Relaxed structures from a DFT study of cyclo[C(CO)CHCHCHCH] adsorbed on Rh(211)

They can include metastable forms and reference structures, such as a clean host or a free molecule. Learned potentials proposed many of the starting structures, and made any amorphous part.

A slab (C6H4ORh72), relaxed in rev-vdW-DF2 with the first 36 atoms held:
83
Lattice="10.4379 0 0 -2.0876 10.227 0 0 0 25" pbc="T T F"
Rh 9.394 0.852 6
Rh 7.307 2.557 6
Rh 5.219 4.261 6
Rh 3.131 5.966 6
Rh 1.044 7.67 6
Rh -1.044 9.375 6
Rh 3.479 0 6.778
Rh 1.392 1.704 6.778
Rh -0.696 3.409 6.778
Rh 7.654 5.114 6.778
Rh 5.567 6.818 6.778
Rh 3.479 8.523 6.778
Rh 5.915 0.852 7.556
Rh 3.827 2.557 7.556
Rh 1.74 4.261 7.556
Rh -0.348 5.966 7.556
Rh 8.002 7.67 7.556
Rh 5.915 9.375 7.556
Rh 0 0 8.334
Rh 8.35 1.704 8.334
Rh 6.263 3.409 8.334
Rh 4.175 5.114 8.334
Rh 2.088 6.818 8.334
Rh 0 8.523 8.334
Rh 2.436 0.852 9.112
Rh 0.348 2.557 9.112
Rh 8.698 4.261 9.112
Rh 6.611 5.966 9.112
Rh 4.523 7.67 9.112
Rh 2.436 9.375 9.112
Rh 6.959 0 9.89
Rh 4.871 1.704 9.89
Rh 2.783 3.409 9.89
Rh 0.696 5.114 9.89
Rh -1.392 6.818 9.89
Rh 6.959 8.523 9.89
Rh 7.297 2.545 10.648
Rh 5.214 4.256 10.644
Rh 3.128 5.956 10.647
Rh 1.038 7.653 10.646
Rh 9.382 0.835 10.665
Rh -1.056 9.361 10.652
Rh 1.38 1.679 11.406
Rh 9.733 3.38 11.425
Rh 7.637 5.094 11.402
Rh 5.552 6.797 11.399
Rh 3.465 8.498 11.405
Rh 1.371 10.209 11.404
Rh 5.916 0.848 12.174
Rh 3.817 2.552 12.168
Rh 1.729 4.258 12.175
Rh -0.364 5.974 12.187
Rh 7.989 7.673 12.188
Rh 5.935 9.365 12.211
Rh 8.332 1.708 13.016
Rh 6.249 3.397 13.035
Rh 4.168 5.11 13.031
Rh 2.092 6.814 13.029
Rh 0.024 8.503 12.974
Rh 0.004 0.002 13.093
Rh 0.337 2.61 13.743
Rh 8.68 4.265 13.696
Rh 6.582 5.92 13.686
Rh 4.518 7.659 13.699
Rh 2.418 9.371 13.699
Rh 2.428 0.821 13.833
Rh 4.837 1.662 14.415
Rh 2.784 3.413 14.415
Rh 0.682 5.119 14.411
Rh 4.807 10.192 14.41
Rh 9.038 6.824 14.463
Rh 6.878 8.458 14.53
C 0.836 0.499 15.094
O 0.301 1.596 15.548
C -1.672 9.486 15.733
C -0.895 8.258 15.957
H 0.19 8.285 16.073
C 7.463 9.324 16.363
C 8.645 7.297 16.554
C 7.338 7.938 16.703
H 6.822 10.151 16.669
H 8.946 6.425 17.134
H 6.506 7.502 17.252

A slab (C6H4ORh72), relaxed in rev-vdW-DF2 with the first 36 atoms held:
83
Lattice="10.4379 0 0 -2.0876 10.227 0 0 0 25" pbc="T T F"
Rh 9.394 0.852 6
Rh 7.307 2.557 6
Rh 5.219 4.261 6
Rh 3.131 5.966 6
Rh 1.044 7.67 6
Rh -1.044 9.375 6
Rh 3.479 0 6.778
Rh 1.392 1.704 6.778
Rh -0.696 3.409 6.778
Rh 7.654 5.114 6.778
Rh 5.567 6.818 6.778
Rh 3.479 8.523 6.778
Rh 5.915 0.852 7.556
Rh 3.827 2.557 7.556
Rh 1.74 4.261 7.556
Rh -0.348 5.966 7.556
Rh 8.002 7.67 7.556
Rh 5.915 9.375 7.556
Rh 0 0 8.334
Rh 8.35 1.704 8.334
Rh 6.263 3.409 8.334
Rh 4.175 5.114 8.334
Rh 2.088 6.818 8.334
Rh 0 8.523 8.334
Rh 2.436 0.852 9.112
Rh 0.348 2.557 9.112
Rh 8.698 4.261 9.112
Rh 6.611 5.966 9.112
Rh 4.523 7.67 9.112
Rh 2.436 9.375 9.112
Rh 6.959 0 9.89
Rh 4.871 1.704 9.89
Rh 2.783 3.409 9.89
Rh 0.696 5.114 9.89
Rh -1.392 6.818 9.89
Rh 6.959 8.523 9.89
Rh 9.386 0.838 10.643
Rh 7.293 2.551 10.655
Rh 5.211 4.247 10.662
Rh 3.125 5.953 10.65
Rh 1.039 7.66 10.655
Rh -1.046 9.362 10.657
Rh 1.373 1.684 11.391
Rh 9.706 3.401 11.422
Rh 7.629 5.087 11.426
Rh 5.551 6.792 11.405
Rh 3.465 8.498 11.397
Rh 1.378 10.205 11.396
Rh 5.91 0.847 12.181
Rh 3.834 2.546 12.178
Rh 1.735 4.27 12.17
Rh -0.359 5.968 12.191
Rh 8.014 7.658 12.184
Rh 5.917 9.375 12.183
Rh 8.393 1.681 12.982
Rh 4.178 5.109 13.021
Rh 2.095 6.823 13.038
Rh 0.001 8.512 13.039
Rh -2.074 10.217 13.026
Rh 6.253 3.367 13.157
Rh 2.431 0.835 13.692
Rh 0.375 2.529 13.681
Rh 6.589 6.005 13.734
Rh 4.517 7.694 13.692
Rh 2.419 9.344 13.697
Rh 8.735 4.237 13.857
Rh 2.753 3.368 14.406
Rh 0.756 5.072 14.414
Rh 6.926 8.542 14.417
Rh 4.875 10.213 14.448
Rh 4.74 1.63 14.484
Rh 9.043 6.807 14.52
C 6.835 2.951 15.014
O 6.798 1.813 15.625
C 7.449 4.14 15.624
C 6.766 5.448 15.758
C 8.822 4.264 16.053
H 5.733 5.478 16.124
C 7.789 6.371 16.292
H 9.445 3.438 16.397
C 9.035 5.671 16.433
H 7.529 7.265 16.863
H -0.587 5.989 17.084

A slab (C6H4ORh72), relaxed in rev-vdW-DF2 with the first 36 atoms held:
83
Lattice="10.4379 0 0 -2.0876 10.227 0 0 0 25" pbc="T T F"
Rh 9.394 0.852 6
Rh 7.307 2.557 6
Rh 5.219 4.261 6
Rh 3.131 5.966 6
Rh 1.044 7.67 6
Rh -1.044 9.375 6
Rh 3.479 0 6.778
Rh 1.392 1.704 6.778
Rh -0.696 3.409 6.778
Rh 7.654 5.114 6.778
Rh 5.567 6.818 6.778
Rh 3.479 8.523 6.778
Rh 5.915 0.852 7.556
Rh 3.827 2.557 7.556
Rh 1.74 4.261 7.556
Rh -0.348 5.966 7.556
Rh 8.002 7.67 7.556
Rh 5.915 9.375 7.556
Rh 0 0 8.334
Rh 8.35 1.704 8.334
Rh 6.263 3.409 8.334
Rh 4.175 5.114 8.334
Rh 2.088 6.818 8.334
Rh 0 8.523 8.334
Rh 2.436 0.852 9.112
Rh 0.348 2.557 9.112
Rh 8.698 4.261 9.112
Rh 6.611 5.966 9.112
Rh 4.523 7.67 9.112
Rh 2.436 9.375 9.112
Rh 6.959 0 9.89
Rh 4.871 1.704 9.89
Rh 2.783 3.409 9.89
Rh 0.696 5.114 9.89
Rh -1.392 6.818 9.89
Rh 6.959 8.523 9.89
Rh 9.385 0.841 10.645
Rh 3.122 5.948 10.636
Rh 7.295 2.55 10.654
Rh 5.216 4.25 10.652
Rh 1.027 7.666 10.656
Rh -1.038 9.357 10.673
Rh 1.374 1.674 11.417
Rh 9.724 3.39 11.392
Rh 7.64 5.1 11.399
Rh 5.545 6.795 11.391
Rh 3.451 8.498 11.397
Rh 1.364 10.203 11.438
Rh 5.909 0.854 12.178
Rh 3.825 2.537 12.183
Rh 1.735 4.263 12.183
Rh -0.346 5.97 12.173
Rh 8.006 7.664 12.182
Rh 5.91 9.377 12.165
Rh 8.344 1.71 13.034
Rh 6.259 3.395 13.042
Rh 4.158 5.093 13.02
Rh 2.111 6.801 12.967
Rh 8.314 10.22 12.985
Rh 0.052 8.497 13.233
Rh 0.313 2.594 13.688
Rh 8.661 4.235 13.698
Rh 6.548 5.931 13.695
Rh 4.532 7.646 13.685
Rh 2.501 9.365 13.748
Rh 2.334 0.898 13.828
Rh 2.751 3.432 14.413
Rh 8.952 6.77 14.449
Rh 6.907 8.464 14.405
Rh 4.909 10.186 14.411
Rh 4.826 1.646 14.469
Rh 0.682 5.081 14.456
C 0.08 7.534 15.409
C 0.504 8.918 15.496
C -0.321 10.114 15.652
C 1.909 9.298 15.778
H -1.401 10.071 15.805
O 0.864 6.616 15.854
C 4.006 0.511 16.137
C 2.618 0.966 16.062
H 2.566 8.582 16.278
H 2.252 1.869 16.553
H 4.684 0.897 16.911

A slab (C6H4ORh72), relaxed in rev-vdW-DF2 with the first 36 atoms held:
83
Lattice="10.4379 0 0 -2.0876 10.227 0 0 0 25" pbc="T T F"
Rh 9.394 0.852 6
Rh 7.307 2.557 6
Rh 5.219 4.261 6
Rh 3.131 5.966 6
Rh 1.044 7.67 6
Rh -1.044 9.375 6
Rh 3.479 0 6.778
Rh 1.392 1.704 6.778
Rh -0.696 3.409 6.778
Rh 7.654 5.114 6.778
Rh 5.567 6.818 6.778
Rh 3.479 8.523 6.778
Rh 5.915 0.852 7.556
Rh 3.827 2.557 7.556
Rh 1.74 4.261 7.556
Rh -0.348 5.966 7.556
Rh 8.002 7.67 7.556
Rh 5.915 9.375 7.556
Rh 0 0 8.334
Rh 8.35 1.704 8.334
Rh 6.263 3.409 8.334
Rh 4.175 5.114 8.334
Rh 2.088 6.818 8.334
Rh 0 8.523 8.334
Rh 2.436 0.852 9.112
Rh 0.348 2.557 9.112
Rh 8.698 4.261 9.112
Rh 6.611 5.966 9.112
Rh 4.523 7.67 9.112
Rh 2.436 9.375 9.112
Rh 6.959 0 9.89
Rh 4.871 1.704 9.89
Rh 2.783 3.409 9.89
Rh 0.696 5.114 9.89
Rh -1.392 6.818 9.89
Rh 6.959 8.523 9.89
Rh 7.296 2.543 10.648
Rh 5.215 4.26 10.642
Rh 3.129 5.961 10.641
Rh 9.391 0.84 10.663
Rh 1.028 7.657 10.668
Rh -1.054 9.361 10.686
Rh 1.365 1.686 11.407
Rh 9.726 3.383 11.408
Rh 7.643 5.084 11.402
Rh 5.548 6.798 11.397
Rh 3.458 8.496 11.388
Rh 1.364 10.195 11.393
Rh 5.907 0.845 12.166
Rh 3.816 2.556 12.161
Rh 1.727 4.254 12.166
Rh -0.348 5.972 12.185
Rh 8.007 7.668 12.169
Rh 5.919 9.375 12.174
Rh 8.325 1.696 12.997
Rh 6.252 3.399 13.025
Rh 4.156 5.101 13.033
Rh 2.079 6.802 13.031
Rh 0.015 8.501 13.239
Rh 8.336 10.221 13.18
Rh 2.464 0.852 13.693
Rh 8.678 4.232 13.707
Rh 6.567 5.907 13.69
Rh 4.486 7.641 13.696
Rh 2.468 9.358 13.683
Rh 0.307 2.544 13.839
Rh 4.866 1.69 14.406
Rh 2.772 3.393 14.413
Rh 0.661 5.069 14.416
Rh 8.936 6.739 14.448
Rh 6.871 8.409 14.409
Rh 4.825 10.186 14.409
C 1.773 0.034 15.438
C 0.288 0.172 15.369
C -0.293 1.537 15.483
C -0.074 8.794 15.49
H 0.884 8.424 15.867
C 8.036 9.164 15.941
C -1.311 8.156 15.992
H 2.292 0.646 16.201
O 9.384 1.948 16.33
H -1.257 7.459 16.842
H 7.317 9.256 16.768

A slab (C6H4ORh72), relaxed in rev-vdW-DF2 with the first 36 atoms held:
83
Lattice="10.4379 0 0 -2.0876 10.227 0 0 0 25" pbc="T T F"
Rh 9.394 0.852 6
Rh 7.307 2.557 6
Rh 5.219 4.261 6
Rh 3.131 5.966 6
Rh 1.044 7.67 6
Rh -1.044 9.375 6
Rh 3.479 0 6.778
Rh 1.392 1.704 6.778
Rh -0.696 3.409 6.778
Rh 7.654 5.114 6.778
Rh 5.567 6.818 6.778
Rh 3.479 8.523 6.778
Rh 5.915 0.852 7.556
Rh 3.827 2.557 7.556
Rh 1.74 4.261 7.556
Rh -0.348 5.966 7.556
Rh 8.002 7.67 7.556
Rh 5.915 9.375 7.556
Rh 0 0 8.334
Rh 8.35 1.704 8.334
Rh 6.263 3.409 8.334
Rh 4.175 5.114 8.334
Rh 2.088 6.818 8.334
Rh 0 8.523 8.334
Rh 2.436 0.852 9.112
Rh 0.348 2.557 9.112
Rh 8.698 4.261 9.112
Rh 6.611 5.966 9.112
Rh 4.523 7.67 9.112
Rh 2.436 9.375 9.112
Rh 6.959 0 9.89
Rh 4.871 1.704 9.89
Rh 2.783 3.409 9.89
Rh 0.696 5.114 9.89
Rh -1.392 6.818 9.89
Rh 6.959 8.523 9.89
Rh 9.386 0.839 10.659
Rh 7.293 2.547 10.661
Rh 5.21 4.253 10.659
Rh 3.128 5.957 10.661
Rh 1.038 7.656 10.668
Rh -1.048 9.363 10.658
Rh 1.382 1.694 11.383
Rh 9.72 3.392 11.398
Rh 7.632 5.098 11.41
Rh 5.554 6.795 11.437
Rh 3.472 8.498 11.413
Rh 1.388 10.208 11.389
Rh 5.931 0.842 12.192
Rh 3.832 2.554 12.176
Rh 1.734 4.267 12.18
Rh -0.359 5.978 12.199
Rh 8.008 7.663 12.175
Rh 5.926 9.364 12.188
Rh 0.016 0.001 13.025
Rh 8.347 1.681 13.033
Rh 6.263 3.4 13.032
Rh 4.169 5.108 13.044
Rh 2.084 6.819 13.044
Rh -0.003 8.527 13.042
Rh 2.418 0.847 13.687
Rh 0.35 2.532 13.692
Rh 8.719 4.215 13.678
Rh 2.407 9.38 13.685
Rh 6.597 5.915 13.763
Rh 4.475 7.644 13.833
Rh 4.809 1.69 14.415
Rh 2.751 3.36 14.415
Rh 0.686 5.042 14.416
Rh 6.984 8.495 14.447
Rh 6.876 0.03 14.46
Rh 9.036 6.724 14.498
C 5.132 8.129 15.7
C 6.598 5.965 15.898
H 5.865 5.19 16.151
C 6.299 7.391 16.172
C 8.021 5.805 16.255
O 4.694 9.188 16.271
H 8.454 4.84 16.519
C 8.568 7.071 16.64
C 7.508 8.064 16.593
H 7.562 9.051 17.051
H -0.93 7.217 17.172
